Relaxed point defects in HgCd3Te4 (I-42m)

Each is one defect in a periodic cell, named by the atoms that it adds and removes. Nearby atoms may have rearranged, and its site needn't be the most stable one. Unless it was free, the lattice is the bulk crystal's, which may come from another functional.

Cd in place of one Te atom (Cd19Hg6Te23, charge +1, atomic moments summing to 0.5 μB), relaxed in r2SCAN:
48
Lattice="3.2806 -9.8418 -6.5615 3.2806 9.8418 -6.5615 9.8418 -3.2806 6.5615" pbc="T T T"
Cd 6.351 3.334 -9.977
Cd 6.572 -3.308 -9.813
Te 4.879 -1.648 -8.25
Te 8.165 -4.942 -8.174
Te 4.941 4.968 -8.156
Te 11.453 -1.59 -8.11
Cd 7.794 1.984 -7.907
Cd 6.501 -6.55 -6.525
Hg 9.791 -3.326 -6.549
Hg 9.823 3.182 -6.487
Cd 6.281 -0.222 -6.335
Te 14.681 -1.667 -4.976
Te 8.24 -8.126 -4.928
Te 4.905 -4.914 -4.859
Te 11.466 -4.911 -4.908
Te 8.216 -1.615 -4.892
Te 4.917 1.731 -4.895
Te 4.855 8.217 -4.93
Te 11.558 1.655 -4.817
Te 8.218 5.02 -4.848
Cd 6.888 -10.146 -3.625
Cd 13.06 -3.245 -3.273
Cd 3.299 0.027 -3.261
Cd 6.605 3.353 -3.257
Cd 9.838 -6.494 -3.216
Cd 6.576 -3.274 -3.228
Cd 9.863 0.04 -3.247
Cd 9.844 6.632 -3.2
Te 11.49 -8.183 -1.655
Te 1.651 1.682 -1.657
Te 8.18 -4.914 -1.586
Te 4.918 -1.619 -1.627
Te 11.447 -1.64 -1.612
Te 8.213 1.681 -1.642
Te 11.467 4.939 -1.623
Cd 9.844 -9.74 0.009
Hg 13.091 -6.567 0.028
Cd 9.815 -3.274 0.036
Cd 3.307 -3.247 0.047
Hg 6.603 0.01 -0.026
Hg 13.076 0.041 -0.038
Cd 9.832 3.304 0.017
Te 11.478 1.676 1.647
Te 11.5 -4.878 1.661
Te 8.194 -1.619 1.672
Cd 9.881 -6.49 3.329
Cd 9.846 0.027 3.261
Hg 9.835 -3.22 6.496

Cd in place of one Te atom (Cd19Hg6Te23, charge +3, atomic moments summing to 0.5 μB), relaxed in r2SCAN:
48
Lattice="3.2806 -9.8418 -6.5615 3.2806 9.8418 -6.5615 9.8418 -3.2806 6.5615" pbc="T T T"
Cd 6.614 -3.313 -9.817
Te 4.947 -1.622 -8.277
Te 8.178 -4.952 -8.183
Te 11.459 -1.684 -8.162
Te 4.914 4.893 -8.141
Cd 6.866 2.923 -6.854
Cd 6.543 -6.62 -6.581
Hg 9.827 -3.4 -6.551
Hg 3.328 -3.301 -6.648
Cd 6.274 -0.31 -6.251
Te 5.002 -4.888 -4.957
Te 14.732 -1.679 -4.983
Te 4.864 8.19 -4.961
Te 8.252 -8.149 -4.939
Te 11.505 -4.92 -4.897
Te 8.26 -1.661 -4.911
Te 11.532 1.558 -4.887
Te 4.865 1.7 -4.883
Te 8.146 4.935 -4.903
Cd 6.954 -10.227 -3.701
Cd 2.96 -6.226 -3.696
Cd 9.922 -6.592 -3.267
Cd 6.574 -3.252 -3.266
Cd 13.114 -3.26 -3.289
Cd 3.212 -0.098 -3.224
Cd 9.807 0.009 -3.247
Cd 6.571 3.246 -3.145
Te 11.525 -8.235 -1.668
Te 8.249 -4.907 -1.704
Te 11.45 -1.671 -1.68
Te 1.655 1.661 -1.699
Te 4.973 -1.612 -1.648
Te 8.25 1.646 -1.606
Te 11.513 4.876 -1.626
Cd 9.866 -9.837 -0.087
Cd 3.291 -3.169 -0.053
Cd 9.864 -3.296 0.007
Hg 6.613 0.015 0.011
Hg 12.87 -0.007 0.011
Cd 9.846 3.301 0.029
Hg 6.993 -6.22 0.352
Te 11.53 -4.958 1.588
Te 8.199 -1.686 1.623
Te 11.463 1.689 1.691
Cd 9.84 -6.503 3.22
Cd 9.829 -0.031 3.223
Cd 6.652 -3.24 3.386
Hg 9.874 -3.229 6.466

Cd in place of one Te atom (Cd19Hg6Te23, charge -1, atomic moments summing to 0.5 μB), relaxed in r2SCAN:
48
Lattice="3.2806 -9.8418 -6.5615 3.2806 9.8418 -6.5615 9.8418 -3.2806 6.5615" pbc="T T T"
Cd 6.54 -3.237 -9.862
Te 11.2 -1.31 -8.364
Te 5.224 4.645 -8.356
Te 8.23 -4.848 -8.251
Te 4.914 -1.623 -8.182
Cd 8.125 1.536 -7.85
Cd 6.622 -6.463 -6.607
Hg 9.87 -3.132 -6.645
Cd 13.013 0.032 -6.632
Hg 3.404 3.391 -6.641
Cd 6.531 6.431 -6.615
Hg 9.753 3.148 -6.472
Cd 6.468 -0.058 -6.354
Te 4.875 8.146 -5.054
Te 8.262 -8.121 -4.978
Te 11.481 -4.846 -4.973
Te 14.669 -1.648 -5.011
Te 4.946 -4.893 -4.934
Te 8.205 -1.688 -4.812
Te 11.58 1.621 -4.793
Te 4.846 1.672 -4.815
Te 8.207 5.015 -4.834
Cd 3.986 -7.331 -3.822
Cd 6.094 -9.392 -3.651
Cd 9.858 -6.469 -3.287
Cd 13.111 -3.26 -3.259
Cd 6.594 3.3 -3.283
Cd 6.598 -3.357 -3.186
Cd 3.25 0.005 -3.182
Cd 9.891 -0.024 -3.237
Cd 13.301 3.135 -3.151
Cd 9.688 6.753 -3.2
Te 11.414 4.887 -1.795
Te 11.462 -8.202 -1.679
Te 4.917 -1.676 -1.61
Te 11.506 -1.648 -1.556
Te 8.221 1.643 -1.639
Te 1.617 1.661 -1.558
Te 8.23 -4.959 -1.54
Hg 12.957 6.462 -0.065
Hg 13.074 -6.562 -0.011
Hg 6.588 -0.027 -0.007
Cd 9.85 3.319 -0.014
Cd 9.85 -3.296 0.062
Te 11.495 1.659 1.61
Te 11.491 -4.934 1.717
Te 8.211 -1.632 1.696
Cd 9.893 0.014 3.288

Cd in place of one Te atom (Cd19Hg6Te23, charge -3, atomic moments summing to 0.5 μB), relaxed in r2SCAN:
48
Lattice="3.2806 -9.8418 -6.5615 3.2806 9.8418 -6.5615 9.8418 -3.2806 6.5615" pbc="T T T"
Cd 6.531 -3.224 -9.87
Cd 6.946 2.907 -9.809
Cd 8.795 0.773 -9.646
Te 11.339 -1.508 -8.349
Te 8.167 -4.872 -8.182
Te 4.973 -1.54 -8.18
Te 5.078 4.852 -8.234
Cd 7.737 2.738 -7.017
Cd 6.853 0.163 -6.756
Hg 9.938 -3.192 -6.611
Cd 6.585 -6.519 -6.49
Hg 16.33 -3.371 -6.496
Cd 13.007 -0.068 -6.543
Hg 3.424 3.301 -6.531
Cd 6.569 6.535 -6.457
Te 4.892 -4.868 -4.904
Te 11.479 -4.93 -4.913
Te 8.217 -1.627 -4.917
Te 14.731 -1.618 -4.926
Te 8.264 4.846 -4.94
Te 4.962 8.25 -4.863
Te 8.074 -8.254 -4.84
Te 4.883 1.559 -4.821
Te 11.543 1.668 -4.828
Cd 9.724 -6.512 -3.302
Cd 6.6 -3.274 -3.275
Cd 13.119 -3.257 -3.285
Cd 9.903 -0.007 -3.295
Cd 6.505 3.34 -3.299
Cd 3.196 0.024 -3.18
Cd 13.188 3.21 -3.195
Cd 9.74 6.607 -3.23
Te 8.189 1.647 -1.674
Te 11.442 4.9 -1.667
Te 11.394 -8.191 -1.64
Te 8.207 -4.848 -1.583
Te 4.901 -1.646 -1.614
Te 11.519 -1.618 -1.58
Te 1.572 1.68 -1.543
Hg 7.123 -7.789 -1.134
Hg 13.14 -6.53 -0.052
Cd 9.847 -3.26 0.028
Hg 6.482 0.104 0.039
Cd 9.818 3.265 -0.003
Te 11.466 -4.916 1.693
Te 8.165 -1.63 1.663
Te 11.467 1.628 1.651
Cd 9.788 0.01 3.322

One interstitial Cd atom (Cd49Hg16Te64, charge +2), relaxed in r2SCAN:
129
Lattice="13.1224 13.1224 0 -13.1224 13.1224 0 0 13.1224 13.1229" pbc="T T T"
Cd -3.264 3.319 0.033
Hg -6.566 6.57 0.006
Hg 0.004 6.581 0.02
Cd -3.277 9.848 0.035
Cd 3.251 9.833 0.036
Cd -9.804 9.864 0.036
Hg -6.554 13.141 0.026
Hg 0.009 13.146 0.008
Cd -9.84 16.41 0.023
Cd -3.292 16.377 0.04
Cd 3.283 16.407 0.037
Te 4.895 8.175 1.648
Te 8.175 11.504 1.645
Te 11.509 14.786 1.642
Te -4.953 18.019 1.64
Te -1.612 21.288 1.64
Te 1.663 24.634 1.634
Te 1.643 4.917 1.652
Te -1.643 8.2 1.662
Te -4.922 11.479 1.659
Te 1.625 11.472 1.655
Te -1.652 14.747 1.662
Te -8.208 14.768 1.658
Te 4.898 14.778 1.711
Te 1.655 18.021 1.706
Te 8.207 18.054 1.654
Te 4.93 21.332 1.659
Cd -6.545 9.844 3.3
Cd -0.007 9.835 3.3
Cd 6.437 9.841 3.299
Cd -9.819 13.129 3.303
Cd -3.287 13.107 3.303
Cd 3.242 13.094 3.303
Cd 9.843 13.251 3.295
Cd -13.11 16.425 3.301
Cd -6.564 16.379 3.305
Cd -0.024 16.367 3.301
Cd 6.591 16.437 3.3
Cd -3.286 19.554 3.298
Cd -9.865 19.674 3.305
Cd 3.313 19.708 3.3
Cd 9.846 19.693 3.299
Cd -3.278 22.958 3.267
Cd 0.139 22.96 3.288
Te 1.63 8.189 4.937
Te -1.624 11.488 4.932
Te -4.928 14.745 4.936
Te 1.645 14.763 4.933
Te -8.21 18.027 4.926
Te 4.927 18.042 4.926
Te 11.501 18.059 4.931
Te 8.2 21.313 4.934
Te 4.943 24.617 4.93
Te 1.664 27.902 4.927
Te 4.901 11.498 4.962
Te 8.192 14.788 4.963
Te -1.621 18.017 4.959
Te -4.936 21.301 4.977
Te 1.672 21.308 4.962
Te -1.606 24.625 4.957
Hg -3.279 9.856 6.549
Hg 3.231 9.85 6.581
Cd 0.007 13.132 6.571
Cd 6.537 13.158 6.582
Hg -3.29 16.37 6.581
Hg 3.282 16.421 6.574
Hg 9.853 16.469 6.58
Cd 0.027 19.664 6.579
Cd 6.558 19.684 6.569
Hg 3.332 22.99 6.58
Cd 6.552 26.261 6.593
Hg 3.282 29.543 6.621
Cd 0.012 32.802 6.594
Cd -6.677 19.577 6.698
Cd 0.124 26.372 6.699
Hg -3.262 22.996 6.802
Te 1.63 11.496 8.233
Te -1.63 14.754 8.223
Te 4.911 14.771 8.227
Te -4.902 18.035 8.237
Te 1.643 18.038 8.23
Te 8.185 18.05 8.228
Te -8.213 21.349 8.236
Te 4.928 21.31 8.222
Te 11.481 21.32 8.203
Te 1.645 24.58 8.235
Te 8.197 24.605 8.205
Te -1.665 27.891 8.234
Te 4.923 27.879 8.243
Te -1.599 21.28 8.257
Te -4.968 24.651 8.265
Te 1.634 31.169 8.25
Cd -0.024 9.847 9.824
Cd -3.266 13.094 9.819
Cd 9.84 19.701 9.823
Cd 6.585 22.953 9.823
Cd -0.002 16.405 9.856
Cd -3.282 19.678 9.896
Cd 3.286 19.683 9.855
Cd -6.564 22.958 9.901
Cd 0.006 22.969 9.898
Cd -9.833 26.242 9.859
Cd -3.269 26.25 9.903
Cd 3.27 26.243 9.859
Cd -6.562 29.525 9.859
Cd 0.004 29.507 9.862
Cd 6.559 29.538 9.861
Cd 3.3 32.803 9.865
Te 1.667 14.783 11.476
Te -1.627 18.038 11.498
Te 4.909 18.026 11.485
Te -4.908 21.327 11.509
Te 1.656 21.317 11.492
Te 8.192 21.303 11.479
Te 4.895 24.548 11.468
Te -8.198 24.613 11.501
Te -1.637 24.597 11.514
Te 11.504 24.617 11.485
Te -4.921 27.895 11.497
Te 1.661 27.893 11.502
Te 8.265 27.911 11.461
Te -1.686 31.13 11.472
Te 4.917 31.15 11.507
Te 1.678 34.5 11.468
Hg 6.271 26.549 12.829
Hg 0.271 32.548 12.856
Cd 9.842 22.967 13.026
Hg 0.029 13.169 13.103
Hg 6.533 19.674 13.11

One interstitial Hg atom (Cd48Hg17Te64, charge +2), relaxed in r2SCAN:
129
Lattice="13.1224 13.1224 0 -13.1224 13.1224 0 0 13.1224 13.1229" pbc="T T T"
Cd -3.262 3.32 0.034
Hg -6.568 6.571 0.002
Hg 0.007 6.581 0.019
Cd -3.277 9.847 0.033
Cd 3.25 9.834 0.036
Cd -9.807 9.863 0.036
Hg -6.555 13.142 0.024
Hg 0.008 13.147 0.004
Cd -9.84 16.409 0.024
Cd -3.291 16.379 0.041
Cd 3.281 16.41 0.033
Te 4.893 8.175 1.648
Te 8.154 11.525 1.625
Te 11.505 14.782 1.644
Te -4.952 18.02 1.64
Te -1.585 21.263 1.616
Te 1.66 24.63 1.634
Te 1.642 4.915 1.652
Te -1.642 8.199 1.661
Te -4.922 11.479 1.658
Te 1.624 11.473 1.654
Te -1.651 14.747 1.663
Te -8.21 14.766 1.658
Te 4.893 14.782 1.712
Te 1.656 18.022 1.705
Te 8.206 18.055 1.651
Te 4.929 21.33 1.658
Hg -3.294 22.933 3.17
Cd -6.546 9.844 3.299
Cd -0.007 9.835 3.3
Cd 6.432 9.842 3.306
Cd -9.822 13.126 3.301
Cd -3.287 13.107 3.304
Cd 3.239 13.094 3.304
Cd 9.847 13.239 3.306
Cd -13.112 16.421 3.299
Cd -6.567 16.379 3.304
Cd -0.024 16.368 3.302
Cd 6.592 16.438 3.301
Cd -3.288 19.556 3.305
Cd -9.866 19.672 3.305
Cd 3.314 19.708 3.3
Cd 9.846 19.693 3.298
Cd 0.131 22.96 3.296
Te 1.63 8.187 4.938
Te -1.622 11.491 4.934
Te -4.929 14.745 4.936
Te 1.645 14.764 4.936
Te -8.216 18.02 4.928
Te 4.929 18.044 4.926
Te 11.503 18.058 4.93
Te 8.2 21.313 4.934
Te 4.943 24.616 4.93
Te 1.663 27.899 4.925
Te 4.894 11.503 4.967
Te 8.19 14.788 4.963
Te -1.617 18.017 4.959
Te -4.94 21.303 4.985
Te 1.674 21.305 4.962
Te -1.611 24.616 4.962
Hg -3.279 9.858 6.548
Hg 3.225 9.851 6.583
Cd 0.009 13.135 6.574
Cd 6.535 13.161 6.587
Hg -3.289 16.369 6.579
Hg 3.283 16.424 6.575
Hg 9.854 16.469 6.581
Cd 0.031 19.664 6.582
Cd 6.56 19.685 6.572
Hg 3.331 22.991 6.58
Cd 6.55 26.262 6.595
Hg 3.276 29.536 6.621
Cd 0.012 32.8 6.596
Cd -6.676 19.577 6.692
Cd 0.109 26.357 6.682
Hg -3.263 22.994 6.794
Te 1.628 11.497 8.235
Te -1.63 14.755 8.224
Te 4.908 14.772 8.23
Te -4.902 18.031 8.236
Te 1.645 18.038 8.231
Te 8.186 18.051 8.229
Te -8.218 21.346 8.236
Te 4.929 21.311 8.222
Te 11.481 21.321 8.203
Te 1.643 24.58 8.233
Te 8.198 24.606 8.206
Te -1.665 27.888 8.232
Te 4.922 27.879 8.245
Te -1.598 21.276 8.259
Te -4.972 24.65 8.266
Te 1.632 31.166 8.25
Cd -0.024 9.846 9.823
Cd -3.266 13.095 9.817
Cd 9.845 19.699 9.823
Cd 6.584 22.956 9.822
Cd -0.003 16.405 9.855
Cd -3.281 19.674 9.895
Cd 3.287 19.685 9.854
Cd -6.569 22.958 9.9
Cd 0.006 22.966 9.896
Cd -9.833 26.239 9.858
Cd -3.273 26.249 9.901
Cd 3.267 26.24 9.853
Cd -6.56 29.525 9.859
Cd 0.003 29.5 9.859
Cd 6.561 29.537 9.859
Cd 3.298 32.8 9.863
Te 1.669 14.784 11.472
Te -1.626 18.036 11.498
Te 4.907 18.023 11.482
Te -4.909 21.326 11.505
Te 1.658 21.316 11.492
Te 8.186 21.295 11.474
Te 4.892 24.549 11.465
Te -8.201 24.612 11.502
Te -1.638 24.597 11.511
Te 11.514 24.627 11.481
Te -4.921 27.895 11.498
Te 1.662 27.891 11.5
Te 8.268 27.913 11.459
Te -1.682 31.127 11.47
Te 4.916 31.149 11.504
Te 1.678 34.499 11.465
Hg 6.258 26.564 12.817
Hg 0.28 32.541 12.848
Cd 9.843 22.969 12.998
Hg 0.038 13.179 13.106
Hg 6.526 19.669 13.109

Te in place of one Cd atom (Cd47Hg16Te65, charge +2), relaxed in r2SCAN:
128
Lattice="13.1224 13.1224 0 -13.1224 13.1224 0 0 13.1224 13.1229" pbc="T T T"
Cd -3.283 3.287 0.001
Hg 6.561 6.585 0.002
Cd 3.284 9.844 0.013
Hg -6.564 13.123 0
Hg 6.562 13.141 0.001
Cd -3.286 16.412 0.005
Hg 0.011 19.701 0.006
Cd 3.275 22.973 0.012
Hg -0.004 13.139 0.07
Te 1.641 4.906 1.647
Te -1.646 8.213 1.638
Te -4.91 11.477 1.633
Te 8.193 11.46 1.638
Te 11.484 14.741 1.625
Te 4.898 14.751 1.643
Te -4.928 18.037 1.638
Te 1.631 18.025 1.64
Te 8.199 18.035 1.643
Te -1.662 21.32 1.646
Te 4.912 21.327 1.648
Te 1.609 24.613 1.632
Te 4.911 8.195 1.651
Te 1.646 11.467 1.653
Te -8.225 14.76 1.655
Te -1.665 14.775 1.659
Cd -0.056 3.297 3.228
Cd 9.8 13.155 3.222
Cd 0.02 22.94 3.245
Cd -3.299 6.585 3.259
Cd 3.253 6.574 3.274
Cd -6.537 9.827 3.266
Cd 0 9.836 3.287
Cd 6.542 9.847 3.277
Cd -3.279 13.109 3.289
Cd 3.27 13.117 3.292
Cd -6.535 16.37 3.266
Cd 0.007 16.386 3.289
Cd 6.531 16.41 3.258
Cd -3.27 19.652 3.276
Cd 3.285 19.661 3.267
Cd 3.278 26.195 3.252
Te 1.646 8.205 4.92
Te -1.623 11.485 4.915
Te 4.923 11.479 4.916
Te 8.162 14.736 4.894
Te -4.905 14.759 4.918
Te 1.639 14.75 4.923
Te -8.182 18.048 4.868
Te -1.629 18.034 4.911
Te 4.93 18.047 4.927
Te 11.509 18.083 4.892
Te -4.934 21.299 4.885
Te 1.622 21.299 4.903
Te 8.201 21.317 4.934
Te -1.785 24.495 4.871
Te 4.956 24.625 4.898
Te 1.713 27.985 4.949
Hg 9.644 16.606 6.356
Hg 3.425 22.833 6.422
Hg -3.274 9.871 6.548
Hg 3.27 16.416 6.548
Cd -6.566 19.684 6.549
Cd -0.002 6.615 6.558
Hg 3.274 9.872 6.572
Cd -6.517 13.125 6.55
Cd 0 13.127 6.561
Cd 6.518 13.127 6.564
Hg -3.268 16.417 6.571
Cd 0.001 19.655 6.555
Cd 6.565 19.684 6.575
Te 0 26.245 6.56
Hg -3.424 22.832 6.701
Hg -9.646 16.605 6.763
Te 1.624 11.485 8.206
Te -1.64 14.751 8.199
Te 4.907 14.76 8.202
Te -4.931 18.044 8.193
Te 1.633 18.039 8.206
Te -8.204 21.317 8.187
Te -1.619 21.296 8.213
Te 4.934 21.3 8.24
Te 11.476 21.326 8.202
Te -4.956 24.626 8.219
Te 8.198 24.603 8.205
Te 4.959 27.854 8.219
Te -1.71 27.985 8.17
Te 1.608 31.204 8.222
Te 8.183 18.049 8.257
Te 1.784 24.495 8.25
Cd -0.003 9.839 9.834
Cd -3.271 13.116 9.83
Cd 3.279 13.111 9.828
Cd -0.005 16.391 9.827
Cd -3.282 19.658 9.849
Cd 3.268 19.654 9.85
Cd -6.534 16.406 9.859
Cd -9.827 19.705 9.858
Cd -0.021 22.938 9.874
Cd -6.585 22.951 9.852
Cd 6.58 22.974 9.85
Cd -3.282 26.201 9.864
Cd 3.324 26.279 9.898
Cd -6.588 29.493 9.857
Cd 0.054 29.547 9.893
Cd -3.253 32.821 9.852
Te 1.665 14.778 11.46
Te -1.631 18.025 11.479
Te 4.928 18.039 11.485
Te -4.91 21.324 11.465
Te 1.661 21.324 11.48
Te 8.211 21.321 11.476
Te -8.213 24.603 11.483
Te -1.613 24.616 11.48
Te 4.926 24.584 11.488
Te 11.476 24.589 11.471
Te -4.899 27.882 11.469
Te 1.636 27.865 11.491
Te 8.222 27.873 11.478
Te -1.641 31.15 11.477
Te 4.921 31.156 11.475
Te 1.641 34.457 11.48
Hg 0.006 13.145 13.046
Cd 3.285 16.413 13.119
Hg -6.562 19.7 13.119
Hg -0.012 19.7 13.117
Cd -3.276 22.973 13.102
Cd 9.841 22.968 13.116
Cd 3.281 29.53 13.119

Te in place of one Hg atom (Cd48Hg15Te65, charge +2), relaxed in r2SCAN:
128
Lattice="13.1224 13.1224 0 -13.1224 13.1224 0 0 13.1224 13.1229" pbc="T T T"
Hg -0.001 6.646 0.001
Cd 3.278 9.848 0.014
Hg -6.495 13.134 0
Hg -0.001 13.137 0
Te 13.12 13.122 0.002
Cd -3.279 16.405 0.013
Hg -0.002 19.64 0.002
Hg -6.557 19.701 0.03
Cd -9.76 16.486 0.096
Cd -3.354 22.897 0.078
Te 1.631 4.951 1.642
Te -4.907 11.468 1.648
Te 1.639 11.477 1.642
Te 8.159 11.474 1.639
Te -8.171 14.755 1.647
Te -1.648 14.763 1.645
Te -4.921 18.034 1.646
Te 1.644 18.025 1.648
Te -1.648 21.294 1.648
Te -1.658 8.216 1.653
Te 4.905 8.199 1.651
Te 4.897 14.769 1.655
Te 11.413 14.833 1.685
Te 8.188 18.045 1.657
Te 4.924 21.309 1.665
Te 1.745 24.516 1.733
Cd -3.281 6.572 3.281
Cd -6.543 9.841 3.279
Cd 0.016 9.839 3.277
Cd -3.281 13.132 3.278
Cd 3.275 13.106 3.28
Cd -6.544 16.412 3.296
Cd -0.008 16.396 3.276
Cd 6.547 16.393 3.282
Cd -9.834 19.69 3.301
Cd -3.299 19.666 3.297
Cd 3.269 19.665 3.285
Cd -6.578 22.939 3.297
Cd -0.067 22.897 3.347
Cd -3.355 26.154 3.349
Cd -9.768 13.197 3.364
Cd -13.036 16.466 3.358
Te 1.634 8.187 4.92
Te -1.63 11.483 4.898
Te 4.929 11.479 4.914
Te -4.925 14.752 4.917
Te 1.64 14.754 4.906
Te 8.199 14.764 4.928
Te -8.191 18.043 4.912
Te -1.63 18.045 4.91
Te 4.927 18.043 4.918
Te 11.475 18.042 4.923
Te -4.93 21.307 4.918
Te 1.65 21.313 4.934
Te 8.2 21.315 4.921
Te -1.641 24.595 4.948
Te 4.938 24.589 4.929
Te 1.643 27.878 4.96
Hg -3.273 9.867 6.533
Cd 0.001 13.124 6.525
Hg 3.269 16.407 6.535
Hg -3.318 16.451 6.523
Hg -9.811 22.937 6.533
Cd -6.561 13.134 6.562
Hg -9.813 16.442 6.587
Cd -13.113 19.682 6.566
Cd -6.565 19.68 6.556
Cd -0.015 19.686 6.561
Cd 6.559 19.687 6.563
Hg -3.315 22.942 6.582
Hg 3.273 22.988 6.594
Cd -6.566 26.229 6.563
Cd -0.007 26.243 6.595
Hg -3.277 29.531 6.598
Te 1.635 11.471 8.167
Te -1.651 14.762 8.152
Te 4.918 14.762 8.201
Te -4.937 18.046 8.204
Te 1.643 18.047 8.204
Te 8.186 18.043 8.213
Te -8.196 21.304 8.199
Te -1.643 21.314 8.203
Te 4.921 21.316 8.206
Te 11.467 21.31 8.194
Te -4.932 24.603 8.205
Te 1.625 24.605 8.223
Te 8.184 24.59 8.198
Te -1.645 27.871 8.218
Te 4.918 27.873 8.202
Te 1.628 31.16 8.21
Cd -3.357 13.207 9.755
Cd -6.587 16.417 9.818
Cd -0.101 16.473 9.759
Cd -9.824 19.659 9.819
Cd -3.299 19.694 9.818
Cd 3.28 19.695 9.847
Cd -13.05 22.892 9.774
Cd -6.548 22.938 9.82
Cd -0.021 22.962 9.845
Cd 6.543 22.966 9.849
Cd -9.774 26.146 9.775
Cd -3.28 26.224 9.844
Cd 3.276 26.253 9.843
Cd -6.553 29.513 9.85
Cd 0.004 29.515 9.846
Cd -3.274 32.786 9.847
Te 1.694 14.829 11.431
Te 11.383 24.524 11.387
Te 4.929 18.044 11.474
Te -1.641 18.079 11.48
Te -4.913 21.322 11.473
Te 1.653 21.34 11.469
Te 8.199 21.313 11.467
Te -8.16 24.591 11.483
Te -1.642 24.599 11.483
Te 4.904 24.593 11.477
Te -4.897 27.889 11.47
Te 1.646 27.885 11.478
Te 8.165 27.885 11.471
Te -1.646 31.144 11.477
Te 4.917 31.155 11.478
Te 1.648 34.407 11.474
Cd -3.374 16.496 13.023
Cd -9.765 22.885 13.046
Hg -6.568 19.698 13.097
Cd -3.282 22.969 13.108
Hg 6.495 26.261 13.121
Cd 3.275 29.527 13.113

One Cd vacancy (Cd47Hg16Te64, charge -2), relaxed in r2SCAN:
127
Lattice="13.1224 13.1224 0 -13.1224 13.1224 0 0 13.1224 13.1229" pbc="T T T"
Hg 0.024 6.574 0.002
Hg 6.567 13.116 0.001
Cd -9.838 16.407 0.011
Cd 9.864 16.39 0.016
Cd -3.28 22.965 0.005
Cd 3.26 22.99 0.014
Hg 0.003 26.259 0.073
Te -1.647 8.201 1.646
Te 4.915 8.196 1.647
Te -4.922 11.476 1.641
Te 1.633 11.481 1.628
Te -1.642 14.755 1.631
Te 4.916 14.762 1.649
Te -4.92 18.03 1.641
Te 1.639 18.038 1.641
Te 8.206 18.035 1.647
Te 1.634 4.893 1.662
Te 8.219 11.477 1.658
Te -8.231 14.751 1.667
Te 11.475 14.769 1.691
Te -1.644 21.337 1.66
Te 4.906 21.331 1.653
Te 1.642 24.597 1.687
Cd 0.017 9.833 3.276
Cd -3.284 13.13 3.277
Cd 3.279 13.106 3.279
Cd -6.579 16.406 3.28
Cd -0.009 16.399 3.275
Cd 6.593 16.371 3.309
Cd -9.835 19.66 3.281
Cd -3.294 19.695 3.279
Cd 3.245 19.71 3.309
Cd 9.872 19.654 3.309
Cd -6.544 22.95 3.28
Cd 6.535 22.994 3.309
Cd -0.095 23.042 3.364
Cd -3.205 26.154 3.364
Cd 3.186 26.342 3.379
Cd 0.102 29.439 3.376
Te 1.636 8.176 4.92
Te -1.632 11.478 4.912
Te 4.945 11.486 4.916
Te -4.938 14.748 4.921
Te 1.642 14.758 4.92
Te 8.256 14.759 4.934
Te -8.218 18.02 4.934
Te 4.93 18.046 4.908
Te 11.488 17.991 4.926
Te -1.628 18.057 4.913
Te -4.904 21.334 4.936
Te 8.2 21.315 4.912
Te 1.638 21.373 4.933
Te 4.871 24.604 4.928
Te -1.443 24.802 5.053
Te 1.425 27.673 5.088
Hg -3.155 23.11 6.399
Hg 3.142 29.398 6.391
Hg 3.288 9.845 6.541
Hg -3.29 16.422 6.541
Cd -6.563 19.684 6.543
Cd 0 13.124 6.559
Hg 3.29 16.424 6.576
Cd 0 19.743 6.558
Cd 6.565 19.684 6.574
Hg 9.837 22.967 6.573
Cd -6.5 26.248 6.559
Cd 6.501 26.243 6.559
Cd 0.001 32.746 6.557
Hg 3.155 23.103 6.72
Hg -3.135 29.403 6.726
Te -1.424 27.674 8.031
Te 1.453 24.798 8.069
Te 1.637 11.481 8.203
Te -1.641 14.759 8.199
Te 4.938 14.751 8.195
Te -4.928 18.045 8.21
Te 8.219 18.019 8.184
Te 1.63 18.061 8.204
Te -8.199 21.317 8.204
Te 4.907 21.333 8.185
Te 11.489 21.299 8.194
Te -1.636 21.374 8.185
Te -4.871 24.609 8.191
Te 8.18 24.605 8.202
Te 4.869 27.875 8.187
Te 1.634 31.11 8.189
Cd -3.185 26.346 9.738
Cd -0.099 29.438 9.742
Cd 3.286 13.132 9.84
Cd 0.012 16.401 9.841
Cd -3.242 19.708 9.808
Cd 3.297 19.694 9.841
Cd 6.547 22.948 9.841
Cd -6.534 22.995 9.809
Cd 0.098 23.04 9.756
Cd 13.108 22.959 9.839
Cd 3.214 26.144 9.762
Cd 9.845 26.228 9.837
Cd -6.541 29.528 9.836
Cd 6.534 29.489 9.809
Cd -3.282 32.781 9.835
Cd 3.252 32.774 9.806
Te -1.642 24.597 11.429
Te -4.89 27.874 11.45
Te 1.652 27.888 11.426
Te 1.643 14.757 11.486
Te -1.635 18.038 11.477
Te 4.926 18.03 11.477
Te -4.903 21.332 11.462
Te 1.648 21.337 11.46
Te 8.217 21.319 11.47
Te -8.199 24.599 11.476
Te 4.912 24.596 11.469
Te 11.489 24.604 11.489
Te 8.212 27.884 11.471
Te -1.631 31.136 11.457
Te 4.917 31.152 11.468
Te 1.649 34.445 11.47
Hg -0.002 26.257 13.042
Hg -6.562 19.701 13.117
Hg 6.565 19.693 13.119
Cd -3.259 22.99 13.103
Cd 3.283 22.962 13.117
Hg -6.56 26.281 13.12
Cd -3.281 29.528 13.106
Cd 3.262 29.51 13.104
Hg -0.022 32.819 13.118
